Relaxed structures from a DFT study of the aqueous cleavage of the Si-N bond of Si(NHSiH3)2(OH)-NHSiH3 (a cluster model of silicon nitride) by water (helped by ethylenediamine); 3 further explicit waters

They can include metastable forms and fragments. Learned potentials proposed many of the starting structures.

The reactants' complex (2 C, 29 H, 5 N, 5 O and 4 Si atoms, singlet), relaxed in B3LYP-D4 in a continuum of water:
45
pbc="F F F"
O 0.585 0.738 0.763
Si 1.589 0.549 -0.472
N 1.188 1.666 -1.743
Si -0.296 2.47 -2.084
N 3.248 0.728 -0.008
Si 4.576 -0.173 -0.634
N 1.525 -1.013 -1.228
Si 0.956 -1.338 -2.82
O -2.896 2.732 1.07
N -2.088 -3.059 1.067
C -1.764 -2.28 -0.136
C -2.479 -0.937 -0.162
N -1.992 -0.014 0.893
O -1.573 -1.644 3.41
O 1.012 -0.683 2.938
O -0.253 3.043 1.678
H -2.095 -0.421 1.836
H 1.961 1.902 -2.367
H -1.433 1.667 -1.578
H -0.441 2.647 -3.553
H -0.402 3.826 -1.475
H 3.476 1.471 0.653
H 4.627 -0.157 -2.121
H 5.83 0.437 -0.119
H 4.565 -1.603 -0.223
H 1.722 -1.83 -0.65
H 1.796 -0.706 -3.872
H 0.99 -2.81 -3.024
H -0.44 -0.879 -3.054
H -1.945 2.947 1.258
H -3.074 3.122 0.201
H -1.544 -3.924 1.075
H -3.071 -3.342 1.05
H -2.032 -2.811 -1.068
H -0.677 -2.113 -0.161
H -2.308 -0.447 -1.129
H -3.564 -1.069 -0.031
H -2.499 0.893 0.885
H -0.958 0.228 0.774
H -0.646 -1.329 3.307
H -1.732 -2.23 2.616
H 0.884 -0.117 2.114
H 1.342 -0.075 3.616
H 0.128 2.184 1.306
H 0.202 3.753 1.203

The products' complex (2 C, 29 H, 5 N, 5 O and 4 Si atoms, singlet), relaxed in B3LYP-D4 in a continuum of water:
45
pbc="F F F"
O 0.255 -0.336 -0.764
Si -0.125 -0.842 0.704
N -1.183 -2.211 0.821
Si -2.901 -2.289 0.68
N 1.348 -1.24 1.52
Si 2.942 -0.982 0.917
N -1.868 -0.149 4.033
Si -1.528 -1.782 4.554
O -0.021 0.102 -4.69
N 0.991 2.181 -0.95
C 1.428 2.574 -2.315
C 2.609 1.74 -2.79
N 2.232 0.349 -3.065
O -1.58 2.755 0.29
O -0.958 0.388 1.464
O -1.724 0.096 -2.442
H -1.384 0.584 4.557
H -0.715 -3.114 0.731
H -3.352 -3.65 1.066
H -3.552 -1.288 1.56
H -3.399 -2.028 -0.703
H 1.731 2.359 -0.261
H 3.907 -1.367 1.98
H 3.246 -1.789 -0.296
H 3.194 0.439 0.552
H -2.861 0.095 4.007
H -2.449 -2.69 3.836
H -1.708 -1.987 6.018
H -0.119 -2.094 4.219
H 1.282 -1.651 2.451
H 0.826 0.192 -4.165
H 0.145 2.692 -0.639
H 0.72 1.129 -0.879
H 1.703 3.638 -2.293
H 0.566 2.45 -2.984
H 2.979 2.192 -3.723
H 3.426 1.823 -2.046
H 1.899 -0.119 -2.216
H 3.046 -0.175 -3.389
H -2.275 2.579 -0.362
H -1.415 1.88 0.726
H -0.708 0.071 -3.989
H -1.303 0.198 2.382
H -0.989 -0.098 -1.778
H -2.36 -0.626 -2.332

An intermediate (2 C, 29 H, 5 N, 5 O and 4 Si atoms, singlet), relaxed in B3LYP-D4 in a continuum of water:
45
pbc="F F F"
O -1.52 2.68 0.083
Si -0.61 1.29 0.612
N -1.43 1.094 2.166
Si -0.668 0.606 3.65
N -1.174 0.393 -0.782
Si -2.554 0.807 -1.737
N 0.927 2.107 0.58
Si 1.206 3.686 -0.043
O -1.083 -2.591 1.26
N 1.508 -1.97 -2.924
C 1.434 -2.655 -1.624
C 2.581 -2.259 -0.704
N 2.512 -0.846 -0.292
O 0.994 0.765 -2.823
O -3.288 -1.027 1.644
O 0.413 -0.322 1.146
H -1.738 3.339 0.755
H -2.14 1.812 2.323
H -1.487 1.164 4.76
H 0.718 1.117 3.807
H -0.633 -0.867 3.817
H -0.91 -0.589 -0.837
H -3.791 1.075 -0.96
H -2.83 -0.372 -2.607
H -2.322 1.967 -2.635
H 1.755 1.619 0.912
H 2.668 3.946 0.073
H 0.84 3.846 -1.475
H 0.508 4.766 0.707
H -1.129 -3.012 0.389
H -0.111 -1.165 1.185
H 0.75 -2.295 -3.528
H 2.375 -2.226 -3.403
H 1.453 -3.755 -1.731
H 0.473 -2.393 -1.152
H 2.534 -2.88 0.203
H 3.54 -2.485 -1.205
H 3.335 -0.604 0.264
H 2.528 -0.23 -1.108
H 0.313 0.797 -2.12
H 1.209 -0.209 -2.886
H -3.768 -1.19 2.47
H -2.698 -0.253 1.837
H 1.268 -0.534 0.55
H -1.96 -2.146 1.38

An intermediate (2 C, 29 H, 5 N, 5 O and 4 Si atoms, singlet), relaxed in B3LYP-D4 in a continuum of water:
45
pbc="F F F"
O 0.626 -2.266 -0.556
Si -0.669 -1.101 -1.089
N -1.164 -2.129 -2.426
Si -2.628 -2.005 -3.315
N -1.472 -1.25 0.462
Si -1.371 -2.521 1.607
N 0.652 0.068 -1.335
Si 2.203 -0.393 -1.951
O -1.956 2.175 0.338
N 1.11 0.707 1.459
C 2.059 1.839 1.638
C 1.796 2.986 0.674
N 0.443 3.538 0.803
O -1.425 1.174 2.812
O 2.316 -1.924 1.515
O -1.904 0.149 -1.531
H 0.491 -3.193 -0.792
H -0.61 -2.96 -2.621
H -2.717 -0.801 -4.188
H -2.704 -3.192 -4.214
H -3.857 -2.016 -2.475
H -2.279 -0.644 0.59
H -2.594 -2.46 2.455
H -1.325 -3.878 0.995
H -0.214 -2.442 2.539
H 0.352 0.985 -1.664
H 2.166 -1.484 -2.96
H 3.172 -0.779 -0.896
H 2.771 0.808 -2.63
H 0.217 0.86 1.967
H -1.052 2.597 0.4
H 1.526 -0.186 1.784
H 0.893 0.543 0.442
H 1.99 2.173 2.683
H 3.074 1.455 1.468
H 2.583 3.741 0.855
H 1.927 2.633 -0.361
H 0.34 4.332 0.167
H -1.897 1.462 -0.347
H -1.393 1.947 3.396
H -1.758 1.524 1.944
H 1.699 -2.103 0.751
H 1.989 -2.485 2.233
H 0.306 3.916 1.744
H -1.714 0.601 -2.365

An intermediate (2 C, 29 H, 5 N, 5 O and 4 Si atoms, singlet), relaxed in B3LYP-D4 in a continuum of water:
45
pbc="F F F"
O 0.648 1.856 1.263
Si -0.804 1.083 0.735
N -1.776 2.418 1.285
Si -1.213 3.764 2.2
N -0.316 0.983 -0.94
Si 0.899 1.988 -1.638
N -2.614 0.121 0.136
Si -3.55 -0.599 1.469
O 2.812 -0.016 1.398
N 1.647 -1.577 -0.435
C 2.366 -1.795 -1.693
C 1.613 -2.587 -2.761
N 0.357 -1.93 -3.158
O 1.334 -0.531 3.605
O -1.676 -2.241 -1.347
O -0.688 -0.31 1.666
H 1.444 1.292 1.309
H -2.768 2.442 1.066
H -0.253 4.646 1.485
H -2.411 4.595 2.512
H -0.589 3.393 3.498
H -0.932 0.543 -1.619
H 0.831 1.782 -3.112
H 0.705 3.441 -1.383
H 2.281 1.648 -1.213
H -3.177 0.751 -0.444
H -3.091 -1.985 1.684
H -3.429 0.212 2.696
H -4.982 -0.626 1.07
H 3.76 0.089 1.233
H 2.012 -0.337 2.911
H 0.808 -1.014 -0.596
H 2.449 -0.653 0.68
H 2.644 -0.808 -2.1
H 3.309 -2.322 -1.475
H 1.366 -3.589 -2.369
H 2.295 -2.734 -3.619
H -0.047 -2.416 -3.961
H -2.311 -0.651 -0.488
H 1.347 0.24 4.191
H 0.007 -0.316 2.359
H 0.545 -0.975 -3.476
H -1.286 -2.727 -0.606
H -0.906 -2.083 -1.982
H 1.339 -2.466 -0.037
